Relaxed structures: F-43m SiC(100) on Pm-3m SrTiO3(100)

8 cells of SiC(100) on 5 of SrTiO3(100), with [001] along [012]; the film is strained by +0.3% and +0.3% in the plane and −0.1% along its normal. The learned potential PET-MAD placed the film on the substrate, for up to three pairs of terminations. DFT then relaxed up to 6 Å on each side of the interface, with the rest of the substrate held and the rest of the film rigid, and the same atoms of each slab alone.

The interface (72 C, 75 O, 72 Si, 25 Sr and 25 Ti atoms), relaxed in r2SCAN+rVV10:
269
Lattice="3.902 7.804 0 -7.804 3.902 0 0 0 51.84" pbc="T T F"
O -1.954 1.948 6.568
O -5.856 5.85 6.568
O -1.954 5.85 6.568
O 1.948 5.85 6.568
O -1.954 9.752 6.568
Sr -7.8 3.904 6.776
Sr -3.898 3.904 6.776
Sr 0.004 3.904 6.776
Sr -3.898 7.806 6.776
Sr 0.004 7.806 6.776
O -0.001 1.949 8.514
Ti -1.95 1.952 8.468
O -5.854 3.9 8.513
O -1.952 3.9 8.513
O 1.95 3.9 8.513
Ti -5.852 5.854 8.468
O -3.903 5.851 8.514
Ti -1.95 5.854 8.468
O -0.001 5.851 8.514
Ti 1.952 5.854 8.468
O -1.952 7.802 8.513
O 1.95 7.802 8.513
O -3.903 9.753 8.514
Ti -1.95 9.756 8.468
O -0.001 9.753 8.514
O -1.952 1.949 10.479
Sr -7.802 3.903 10.522
Sr -3.9 3.903 10.522
Sr 0.002 3.903 10.522
O -5.854 5.851 10.479
O -1.952 5.851 10.479
O 1.95 5.851 10.479
Sr -3.9 7.805 10.522
Sr 0.002 7.805 10.522
O -1.952 9.753 10.479
O -3.902 1.951 12.415
Ti -1.951 1.951 12.415
O 0 1.951 12.415
O -5.853 3.902 12.415
O -1.951 3.902 12.415
O 1.951 3.902 12.415
Ti -5.853 5.853 12.415
O -3.902 5.853 12.415
Ti -1.951 5.853 12.415
O 0 5.853 12.415
Ti 1.951 5.853 12.415
O -1.951 7.804 12.415
O 1.951 7.804 12.415
O -3.902 9.755 12.415
Ti -1.951 9.755 12.415
Sr 0 0 14.366
O -1.951 1.951 14.366
Sr -3.902 3.902 14.366
Sr 0 3.902 14.366
O -5.853 5.853 14.366
O -1.951 5.853 14.366
O 1.951 5.853 14.366
Sr -3.902 7.804 14.366
Sr 0 7.804 14.366
O -1.951 9.755 14.366
O -3.902 1.951 16.317
Ti -1.951 1.951 16.317
O 0 1.951 16.317
O -5.853 3.902 16.317
O -1.951 3.902 16.317
O 1.951 3.902 16.317
Ti -5.853 5.853 16.317
O -3.902 5.853 16.317
Ti -1.951 5.853 16.317
O 0 5.853 16.317
Ti 1.951 5.853 16.317
O -1.951 7.804 16.317
O 1.951 7.804 16.317
O -3.902 9.755 16.317
Ti -1.951 9.755 16.317
Sr 0 0 18.267
O -1.951 1.951 18.267
Sr -3.902 3.902 18.267
Sr 0 3.902 18.267
O -5.853 5.853 18.267
O -1.951 5.853 18.267
O 1.951 5.853 18.267
Sr -3.902 7.804 18.267
Sr 0 7.804 18.267
O -1.951 9.755 18.267
Ti -1.919 1.97 20.244
O -0.012 1.975 20.195
O 1.924 3.896 20.19
O -1.958 3.967 20.197
O -3.853 5.9 20.203
Ti -1.929 5.869 20.153
O -0.008 5.897 20.203
O -1.92 7.81 20.185
O -3.891 9.735 20.217
Ti -1.973 9.73 20.164
O -5.859 3.833 20.28
Ti -5.902 5.828 20.274
Ti 1.948 5.81 20.284
O 1.975 7.854 20.301
O -0.034 9.764 20.297
Sr -3.864 4.122 22.023
Sr 0.111 7.795 22.011
O -1.929 2.234 22.144
O -5.75 5.792 22.059
O 1.924 5.772 22.129
Sr -4.083 7.746 22.114
Sr 0.178 3.814 22.268
O -1.865 6.026 22.391
O -2.249 9.357 22.435
Sr -3.992 11.524 22.352
O -3.935 2.276 23.474
O -0.249 1.83 23.853
Ti -2.117 2.208 24.075
O 1.644 8.129 24.148
Ti -1.591 9.565 24.11
Ti -1.808 6.265 24.262
O -6.227 3.494 24.412
O -2.086 4.136 24.401
O -5.937 7.088 24.433
O 0.066 5.175 24.509
O -3.441 7.016 24.486
O -0.728 7.783 24.551
O -4.373 9.96 24.57
Ti 1.859 5.363 25.188
Ti -6.964 5.518 25.261
Si -4.72 6.811 25.532
Si 0.708 8.087 25.516
Si -0.953 4.407 25.651
Si -3.264 10.582 25.661
C -3.318 1.902 26.325
C -4.717 5.256 26.425
C -2.47 9.177 26.423
C -0.374 2.972 26.506
C -1.584 5.853 26.488
C 1.336 6.793 26.582
C -7.539 4.179 26.667
C -5.317 8.117 26.671
Si -1.978 2.515 27.512
Si -3.097 5.509 27.497
Si -0.98 9.49 27.457
Si -5.953 4.606 27.65
Si -0.168 6.43 27.616
Si -3.833 8.559 27.618
Si 0.99 3.587 27.67
Si 2.763 7.473 27.686
C -5.391 3.113 28.646
C -2.546 4.028 28.591
C -0.585 7.987 28.624
C -1.562 1.148 28.727
C 0.403 5.024 28.727
C -3.451 7.003 28.655
C -4.439 9.946 28.738
C -6.406 6.034 28.769
Si -1.084 4.538 29.75
Si -0.082 1.639 29.803
Si -3.958 3.576 29.754
Si 1.885 5.536 29.792
Si -4.917 6.527 29.784
Si -2.013 7.49 29.754
Si 0.866 8.463 29.764
Si -2.967 10.43 29.773
C -1.537 6.018 30.844
C -3.494 2.119 30.86
C -0.579 3.102 30.864
C -7.376 4.076 30.866
C -4.443 5.046 30.851
C 1.383 7.006 30.858
C -5.432 7.979 30.869
C -2.504 8.953 30.853
Si -2.022 2.611 31.945
Si 0.905 3.587 31.945
Si -5.924 4.562 31.945
Si -2.997 5.538 31.945
Si -0.071 6.513 31.945
Si 2.856 7.489 31.945
Si -3.973 8.464 31.945
Si -1.046 9.44 31.945
C -1.534 1.148 33.031
C -5.436 3.099 33.031
C -2.51 4.074 33.031
C 0.417 5.05 33.031
C -6.412 6.026 33.031
C -3.485 7.001 33.031
C -0.559 7.976 33.031
C -4.46 9.927 33.031
Si -0.071 1.636 34.117
Si -3.973 3.587 34.117
Si -1.046 4.562 34.117
Si 1.88 5.538 34.117
Si -4.948 6.513 34.117
Si -2.022 7.489 34.117
Si 0.905 8.464 34.117
Si -2.997 10.415 34.117
C -3.485 2.124 35.203
C -0.558 3.099 35.203
C -7.387 4.074 35.203
C -4.46 5.05 35.203
C -1.534 6.025 35.203
C 1.392 7.001 35.203
C -5.436 7.976 35.203
C -2.51 8.952 35.203
Si -2.022 2.611 36.289
Si 0.905 3.587 36.289
Si -5.924 4.562 36.289
Si -2.997 5.538 36.289
Si -0.071 6.513 36.289
Si 2.856 7.489 36.289
Si -3.973 8.464 36.289
Si -1.046 9.44 36.289
C -1.534 1.148 37.375
C -5.436 3.099 37.375
C -2.51 4.074 37.375
C 0.417 5.05 37.375
C -6.412 6.026 37.375
C -3.485 7.001 37.375
C -0.559 7.976 37.375
C -4.46 9.927 37.375
Si -0.071 1.636 38.461
Si -3.973 3.587 38.461
Si -1.046 4.562 38.461
Si 1.88 5.538 38.461
Si -4.948 6.513 38.461
Si -2.022 7.489 38.461
Si 0.905 8.464 38.461
Si -2.997 10.415 38.461
C -3.472 2.128 39.544
C -0.573 3.094 39.545
C -7.374 4.079 39.544
C -4.475 5.045 39.545
C -1.521 6.03 39.544
C 1.378 6.996 39.545
C -5.423 7.981 39.544
C -2.524 8.947 39.545
Si 0.904 3.587 40.592
Si -2.998 5.537 40.592
Si 2.855 7.488 40.592
Si -1.047 9.44 40.592
Si -2.022 2.611 40.663
Si -5.924 4.562 40.663
Si -0.071 6.513 40.663
Si -3.973 8.464 40.663
C -1.509 1.069 41.723
C -5.411 3.02 41.723
C -2.537 4.153 41.722
C 0.442 4.971 41.723
C -6.439 6.104 41.722
C -3.459 6.922 41.723
C -0.586 8.055 41.722
C -4.488 10.006 41.722
Si -0.071 1.637 42.826
Si -3.973 3.588 42.826
Si -1.048 4.563 42.826
Si 1.88 5.539 42.826
Si -4.95 6.514 42.826
Si -2.022 7.49 42.826
Si 0.903 8.465 42.826
Si -2.999 10.416 42.826
C -2.853 2.336 43.762
C -1.191 2.889 43.762
C -6.755 4.287 43.762
C -5.093 4.84 43.762
C -0.902 6.237 43.762
C 0.76 6.791 43.762
C -4.804 8.188 43.762
C -3.142 8.742 43.762
Si -2.029 2.62 45.402
Si -5.931 4.571 45.402
Si -0.078 6.522 45.402
Si -3.98 8.473 45.402

The strained slab of F-43m SiC(100) alone (72 C and 72 Si atoms), relaxed in r2SCAN+rVV10:
144
Lattice="3.902 7.804 0 -7.804 3.902 0 0 0 33.6" pbc="T T F"
Si -1.036 4.673 6.579
Si -4.937 6.625 6.576
Si 0.913 8.574 6.578
Si -2.99 10.528 6.577
C -0.775 3.88 8.244
C -1.304 5.464 8.244
C -4.677 5.831 8.241
C -5.204 7.416 8.242
C 1.175 7.781 8.242
C 0.647 9.366 8.243
C -2.727 9.735 8.242
C -3.255 11.32 8.243
Si -2.015 2.721 9.167
Si 0.913 3.697 9.166
Si -5.917 4.674 9.167
Si -2.991 5.648 9.167
Si -0.064 6.623 9.168
Si 2.862 7.599 9.168
Si -3.965 8.575 9.167
Si -1.041 9.55 9.166
C -1.446 1.286 10.276
C -5.347 3.237 10.275
C -2.586 4.157 10.276
C 0.508 5.186 10.276
C -6.485 6.11 10.277
C -3.395 7.139 10.275
C -0.636 8.059 10.276
C -4.537 10.01 10.276
Si -1.039 4.672 11.327
Si -4.94 6.624 11.329
Si 0.91 8.575 11.329
Si -2.991 10.527 11.328
Si -0.064 1.747 11.406
Si -3.967 3.697 11.407
Si 1.887 5.648 11.408
Si -2.015 7.599 11.408
C -3.475 2.22 12.455
C -0.558 3.224 12.454
C -7.377 4.171 12.454
C -4.46 5.174 12.455
C -1.523 6.12 12.455
C 1.393 7.126 12.455
C -5.426 8.073 12.455
C -2.509 9.077 12.454
Si -2.016 2.722 13.541
Si 0.91 3.698 13.541
Si -5.918 4.673 13.541
Si -2.992 5.649 13.541
Si -0.065 6.624 13.541
Si 2.861 7.6 13.541
Si -3.967 8.575 13.541
Si -1.041 9.551 13.541
C -1.529 1.259 14.627
C -5.431 3.21 14.627
C -2.504 4.186 14.627
C 0.422 5.161 14.627
C -6.406 6.137 14.627
C -3.48 7.112 14.627
C -0.553 8.088 14.627
C -4.455 10.039 14.627
Si -0.065 1.747 15.713
Si -3.967 3.698 15.713
Si -1.041 4.673 15.713
Si 1.886 5.649 15.713
Si -4.943 6.624 15.713
Si -2.016 7.6 15.713
Si 0.91 8.575 15.713
Si -2.992 10.526 15.713
C -3.48 2.235 16.799
C -0.553 3.21 16.799
C -7.382 4.186 16.799
C -4.455 5.161 16.799
C -1.529 6.137 16.799
C 1.398 7.112 16.799
C -5.431 8.088 16.799
C -2.504 9.063 16.799
Si -2.016 2.722 17.885
Si 0.91 3.698 17.885
Si -5.918 4.673 17.885
Si -2.992 5.649 17.885
Si -0.065 6.624 17.885
Si 2.861 7.6 17.885
Si -3.967 8.575 17.885
Si -1.041 9.551 17.885
C -1.529 1.259 18.971
C -5.431 3.21 18.971
C -2.504 4.186 18.971
C 0.422 5.161 18.971
C -6.406 6.137 18.971
C -3.48 7.112 18.971
C -0.553 8.088 18.971
C -4.455 10.039 18.971
Si -0.065 1.747 20.057
Si -3.967 3.698 20.057
Si -1.041 4.673 20.057
Si 1.886 5.649 20.057
Si -4.943 6.624 20.057
Si -2.016 7.6 20.057
Si 0.91 8.575 20.057
Si -2.992 10.526 20.057
C -3.467 2.239 21.141
C -0.568 3.205 21.141
C -7.369 4.19 21.141
C -4.47 5.156 21.141
C -1.516 6.141 21.141
C 1.383 7.107 21.141
C -5.418 8.092 21.141
C -2.519 9.058 21.141
Si 0.91 3.698 22.188
Si -2.992 5.649 22.188
Si 2.861 7.6 22.188
Si -1.041 9.551 22.188
Si -2.017 2.723 22.259
Si -5.919 4.674 22.259
Si -0.066 6.625 22.259
Si -3.968 8.576 22.259
C -1.503 1.181 23.319
C -5.405 3.131 23.319
C -2.531 4.264 23.318
C 0.448 5.082 23.319
C -6.433 6.215 23.318
C -3.454 7.034 23.319
C -0.58 8.166 23.318
C -4.482 10.117 23.318
Si -0.066 1.748 24.422
Si -3.968 3.699 24.422
Si -1.042 4.674 24.423
Si 1.885 5.65 24.422
Si -4.944 6.625 24.423
Si -2.017 7.601 24.422
Si 0.908 8.576 24.423
Si -2.993 10.527 24.423
C -2.848 2.447 25.359
C -1.186 3 25.358
C -6.75 4.398 25.359
C -5.088 4.951 25.358
C -0.897 6.349 25.359
C 0.765 6.902 25.358
C -4.799 8.3 25.359
C -3.137 8.853 25.358
Si -2.023 2.731 26.998
Si -5.925 4.682 26.998
Si -0.072 6.633 26.998
Si -3.974 8.584 26.998

The interface (72 C, 75 O, 72 Si, 25 Sr and 25 Ti atoms), relaxed in r2SCAN+rVV10:
269
Lattice="3.902 7.804 0 -7.804 3.902 0 0 0 53.76" pbc="T T F"
O -1.954 1.948 7.406
O -5.856 5.85 7.406
O -1.954 5.85 7.406
O 1.948 5.85 7.406
O -1.954 9.752 7.406
Sr -7.8 3.904 7.614
Sr -3.898 3.904 7.614
Sr 0.004 3.904 7.614
Sr -3.898 7.806 7.614
Sr 0.004 7.806 7.614
Ti -1.95 1.952 9.306
Ti -5.852 5.854 9.306
Ti -1.95 5.854 9.306
Ti 1.952 5.854 9.306
Ti -1.95 9.756 9.306
O -0.001 1.949 9.352
O -5.854 3.9 9.351
O -1.952 3.9 9.351
O 1.95 3.9 9.351
O -3.903 5.851 9.352
O -0.001 5.851 9.352
O -1.952 7.802 9.351
O 1.95 7.802 9.351
O -3.903 9.753 9.352
O -0.001 9.753 9.352
O -1.952 1.949 11.317
O -5.854 5.851 11.317
O -1.952 5.851 11.317
O 1.95 5.851 11.317
O -1.952 9.753 11.317
Sr -7.802 3.903 11.36
Sr -3.9 3.903 11.36
Sr 0.002 3.903 11.36
Sr -3.9 7.805 11.36
Sr 0.002 7.805 11.36
O -3.902 1.951 13.252
Ti -1.951 1.951 13.252
O 0 1.951 13.252
O -5.853 3.902 13.252
O -1.951 3.902 13.252
O 1.951 3.902 13.252
Ti -5.853 5.853 13.252
O -3.902 5.853 13.252
Ti -1.951 5.853 13.252
O 0 5.853 13.252
Ti 1.951 5.853 13.252
O -1.951 7.804 13.252
O 1.951 7.804 13.252
O -3.902 9.755 13.252
Ti -1.951 9.755 13.252
Sr 0 0 15.203
O -1.951 1.951 15.203
Sr -3.902 3.902 15.203
Sr 0 3.902 15.203
O -5.853 5.853 15.203
O -1.951 5.853 15.203
O 1.951 5.853 15.203
Sr -3.902 7.804 15.203
Sr 0 7.804 15.203
O -1.951 9.755 15.203
O -3.902 1.951 17.154
Ti -1.951 1.951 17.154
O 0 1.951 17.154
O -5.853 3.902 17.154
O -1.951 3.902 17.154
O 1.951 3.902 17.154
Ti -5.853 5.853 17.154
O -3.902 5.853 17.154
Ti -1.951 5.853 17.154
O 0 5.853 17.154
Ti 1.951 5.853 17.154
O -1.951 7.804 17.154
O 1.951 7.804 17.154
O -3.902 9.755 17.154
Ti -1.951 9.755 17.154
Sr 0 0 19.105
O -1.951 1.951 19.105
Sr -3.902 3.902 19.105
Sr 0 3.902 19.105
O -5.853 5.853 19.105
O -1.951 5.853 19.105
O 1.951 5.853 19.105
Sr -3.902 7.804 19.105
Sr 0 7.804 19.105
O -1.951 9.755 19.105
Ti -1.947 1.939 21.047
O -3.917 1.959 20.999
Ti -5.845 5.876 21.038
O 0.014 5.866 20.976
O -5.84 7.807 20.994
O 1.972 7.78 21.037
Ti -1.93 9.779 21.033
O -0.025 1.952 21.081
O -5.862 3.921 21.051
O -1.946 3.881 21.073
O -3.896 5.854 21.059
Ti -1.928 5.858 21.082
Ti 1.932 5.859 21.081
O -1.955 7.856 21.121
O -3.87 9.768 21.156
Sr -3.818 3.92 22.893
O -1.815 5.862 22.923
O -2.14 1.791 22.997
Sr 0.026 3.964 22.98
O 1.846 5.753 23.033
O -5.879 5.964 22.967
Sr -3.903 7.793 22.959
Sr -0.058 7.784 23.038
Sr 3.886 7.796 22.962
O -1.745 9.99 23.208
O -1.992 3.795 24.589
O -3.889 5.808 24.627
O 0.041 1.994 24.71
O -3.989 9.787 24.702
O -2.024 7.829 24.848
Ti -1.697 2.031 24.859
Ti -5.672 5.883 24.889
O 1.87 7.863 24.946
Ti -1.949 5.756 25.028
Ti -2.252 9.611 25.012
O 0.006 5.872 25.083
Ti 1.856 6.074 25.081
O -5.82 7.792 25.401
O -5.953 4.11 25.537
O -0.17 9.668 25.673
C -5.693 7.043 26.622
C -2.185 5.173 26.826
C -0.114 9.067 26.784
Si -5.844 4.02 27.235
C -2.778 10.25 27.471
Si 2.959 6.374 27.627
Si -2.279 1.563 27.7
Si 0.627 2.697 27.703
Si -1.801 8.327 27.697
Si -3.53 4.481 27.809
Si -0.792 5.426 27.836
Si -4.166 7.427 27.793
C -6.714 5.096 28.657
C 2.114 7.862 28.709
C -2.907 2.99 28.807
C 0.008 4.063 28.774
C -0.9 6.961 28.772
C -2.031 9.773 28.82
C -3.865 5.959 28.915
C -4.821 8.845 28.864
Si -0.37 0.587 29.795
Si -4.412 2.525 29.833
Si 0.594 7.428 29.809
Si -1.454 3.501 29.89
Si 1.511 4.522 29.881
Si -5.334 5.514 29.903
Si -2.39 6.443 29.928
Si -3.406 9.331 29.963
C -0.903 2.04 30.933
C 0.042 8.879 30.925
C -4.858 4.006 30.951
C -1.9 4.968 30.98
C 1.018 5.978 30.956
C -5.838 6.955 30.986
C -2.872 7.889 31.023
C -3.849 10.855 30.965
Si -2.394 1.566 32.024
Si -3.385 4.49 32.046
Si 2.484 6.46 32.044
Si 0.526 2.546 32.056
Si -6.298 3.521 32.053
Si -0.436 5.474 32.052
Si -4.355 7.415 32.067
Si -1.403 8.394 32.055
C -2.883 3.032 33.138
C 0.044 4.008 33.138
C -6.785 4.983 33.138
C -3.858 5.959 33.138
C -0.932 6.934 33.138
C 1.995 7.91 33.138
C -4.834 8.885 33.138
C -1.907 9.861 33.138
Si -0.444 0.594 34.224
Si -4.346 2.545 34.224
Si -1.42 3.52 34.224
Si 1.507 4.496 34.224
Si -5.322 5.471 34.224
Si -2.395 6.447 34.224
Si 0.531 7.422 34.224
Si -3.371 9.373 34.224
C -0.932 2.057 35.31
C -4.834 4.008 35.31
C -1.907 4.983 35.31
C 1.019 5.959 35.31
C -5.809 6.934 35.31
C -2.883 7.91 35.31
C 0.044 8.885 35.31
C -3.858 10.836 35.31
Si -2.395 1.569 36.396
Si 0.531 2.545 36.396
Si -6.297 3.52 36.396
Si -3.371 4.496 36.396
Si -0.444 5.471 36.396
Si 2.482 6.447 36.396
Si -4.346 7.422 36.396
Si -1.42 8.398 36.396
C -2.883 3.032 37.482
C 0.044 4.008 37.482
C -6.785 4.983 37.482
C -3.858 5.959 37.482
C -0.932 6.934 37.482
C 1.995 7.91 37.482
C -4.834 8.885 37.482
C -1.907 9.861 37.482
Si -0.444 0.594 38.568
Si -4.346 2.545 38.568
Si -1.42 3.52 38.568
Si 1.507 4.496 38.568
Si -5.322 5.471 38.568
Si -2.395 6.447 38.568
Si 0.531 7.422 38.568
Si -3.371 9.373 38.568
C -0.932 2.057 39.654
C -4.834 4.008 39.654
C -1.907 4.983 39.654
C 1.019 5.959 39.654
C -5.809 6.934 39.654
C -2.883 7.91 39.654
C 0.044 8.885 39.654
C -3.858 10.836 39.654
Si -2.396 1.57 40.731
Si 0.532 2.543 40.731
Si -6.298 3.52 40.731
Si -3.37 4.494 40.731
Si -0.445 5.471 40.731
Si 2.483 6.445 40.731
Si -4.347 7.422 40.731
Si -1.419 8.396 40.731
C -2.883 3.032 41.827
C 0.043 4.007 41.821
C -6.785 4.983 41.827
C -3.859 5.958 41.821
C -0.932 6.934 41.827
C 1.994 7.909 41.821
C -4.834 8.885 41.827
C -1.908 9.86 41.821
Si -0.456 0.59 42.898
Si -4.358 2.541 42.898
Si -1.41 3.523 42.898
Si 1.495 4.492 42.898
Si -5.311 5.474 42.898
Si -2.407 6.443 42.898
Si 0.541 7.425 42.898
Si -3.361 9.376 42.898
C -0.934 2.057 43.995
C -4.836 4.008 43.995
C -1.909 4.984 43.995
C 1.017 5.959 43.995
C -5.811 6.935 43.995
C -2.885 7.91 43.995
C 0.042 8.886 43.995
C -3.86 10.836 43.995
Si -2.48 1.818 45.049
Si 0.617 2.285 45.035
Si -6.382 3.769 45.049
Si -3.285 4.236 45.035
Si -0.529 5.72 45.049
Si 2.568 6.187 45.035
Si -4.431 7.671 45.049
Si -1.334 8.138 45.035
C -2.882 3.034 46.198
C -6.784 4.985 46.198
C -0.931 6.936 46.198
C -4.833 8.887 46.198

The strained slab of F-43m SiC(100) alone (72 C and 72 Si atoms), relaxed in r2SCAN+rVV10:
144
Lattice="3.902 7.804 0 -7.804 3.902 0 0 0 33.6" pbc="T T F"
C -1.852 5.561 7.064
C -5.754 7.512 7.064
C 0.099 9.463 7.065
C -3.803 11.414 7.064
Si -2.425 1.647 8.13
Si 0.955 2.773 8.129
Si -6.327 3.598 8.129
Si -2.947 4.724 8.129
Si -0.475 5.549 8.13
Si 2.906 6.675 8.129
Si -4.377 7.5 8.129
Si -0.996 8.627 8.13
C -2.654 3.195 9.196
C 0.209 4.149 9.196
C -6.556 5.146 9.196
C -3.693 6.1 9.196
C -0.703 7.097 9.196
C 2.16 8.051 9.196
C -4.605 9.048 9.196
C -1.742 10.002 9.196
Si -0.25 0.754 10.262
Si -4.152 2.705 10.262
Si -1.22 3.665 10.302
Si 1.701 4.656 10.262
Si -5.122 5.616 10.302
Si -2.201 6.607 10.262
Si 0.73 7.567 10.303
Si -3.171 9.518 10.302
C -0.733 2.203 11.374
C -4.635 4.154 11.374
C -1.713 5.143 11.365
C 1.218 6.105 11.373
C -5.615 7.094 11.365
C -2.684 8.056 11.373
C 0.238 9.045 11.365
C -3.664 10.996 11.365
Si -2.201 1.721 12.456
Si 0.731 2.698 12.456
Si -6.103 3.672 12.456
Si -3.171 4.649 12.456
Si -0.25 5.623 12.456
Si 2.682 6.6 12.456
Si -4.153 7.574 12.456
Si -1.22 8.551 12.456
C -2.686 3.185 13.542
C 0.24 4.161 13.542
C -6.588 5.136 13.542
C -3.662 6.112 13.542
C -0.735 7.087 13.542
C 2.191 8.063 13.542
C -4.637 9.038 13.542
C -1.711 10.014 13.542
Si -0.247 0.747 14.628
Si -4.149 2.698 14.628
Si -1.223 3.673 14.628
Si 1.704 4.649 14.628
Si -5.125 5.624 14.628
Si -2.199 6.6 14.628
Si 0.728 7.575 14.628
Si -3.174 9.526 14.628
C -0.735 2.21 15.714
C -4.637 4.161 15.714
C -1.711 5.136 15.714
C 1.216 6.112 15.714
C -5.613 7.087 15.714
C -2.686 8.063 15.714
C 0.24 9.038 15.714
C -3.662 10.989 15.714
Si -2.199 1.722 16.8
Si 0.728 2.698 16.8
Si -6.101 3.673 16.8
Si -3.174 4.649 16.8
Si -0.248 5.624 16.8
Si 2.679 6.6 16.8
Si -4.149 7.575 16.8
Si -1.223 8.551 16.8
C -2.686 3.185 17.886
C 0.24 4.161 17.886
C -6.588 5.136 17.886
C -3.662 6.112 17.886
C -0.735 7.087 17.886
C 2.191 8.063 17.886
C -4.637 9.038 17.886
C -1.711 10.014 17.886
Si -0.247 0.747 18.972
Si -4.149 2.698 18.972
Si -1.223 3.673 18.972
Si 1.704 4.649 18.972
Si -5.125 5.624 18.972
Si -2.199 6.6 18.972
Si 0.728 7.575 18.972
Si -3.174 9.526 18.972
C -0.735 2.21 20.058
C -4.637 4.161 20.058
C -1.711 5.136 20.058
C 1.216 6.112 20.058
C -5.613 7.087 20.058
C -2.686 8.063 20.058
C 0.24 9.038 20.058
C -3.662 10.989 20.058
Si -2.199 1.722 21.135
Si 0.728 2.696 21.135
Si -6.101 3.674 21.135
Si -3.174 4.647 21.135
Si -0.248 5.625 21.135
Si 2.679 6.598 21.135
Si -4.15 7.575 21.135
Si -1.223 8.549 21.135
C -2.687 3.185 22.231
C 0.24 4.16 22.225
C -6.589 5.136 22.231
C -3.662 6.111 22.225
C -0.736 7.087 22.231
C 2.191 8.062 22.225
C -4.638 9.038 22.231
C -1.711 10.013 22.225
Si -0.259 0.743 23.302
Si -4.161 2.694 23.302
Si -1.213 3.676 23.302
Si 1.692 4.645 23.302
Si -5.115 5.627 23.302
Si -2.21 6.596 23.302
Si 0.738 7.578 23.302
Si -3.164 9.529 23.302
C -0.738 2.21 24.399
C -4.64 4.161 24.399
C -1.713 5.137 24.398
C 1.213 6.112 24.399
C -5.615 7.088 24.398
C -2.689 8.063 24.399
C 0.238 9.039 24.398
C -3.664 10.989 24.398
Si 0.814 2.438 25.438
Si -3.088 4.389 25.438
Si 2.765 6.34 25.438
Si -1.137 8.291 25.438
Si -2.283 1.971 25.453
Si -6.185 3.922 25.453
Si -0.332 5.873 25.453
Si -4.234 7.824 25.453
C -2.685 3.187 26.602
C -6.587 5.138 26.602
C -0.734 7.089 26.602
C -4.636 9.04 26.602
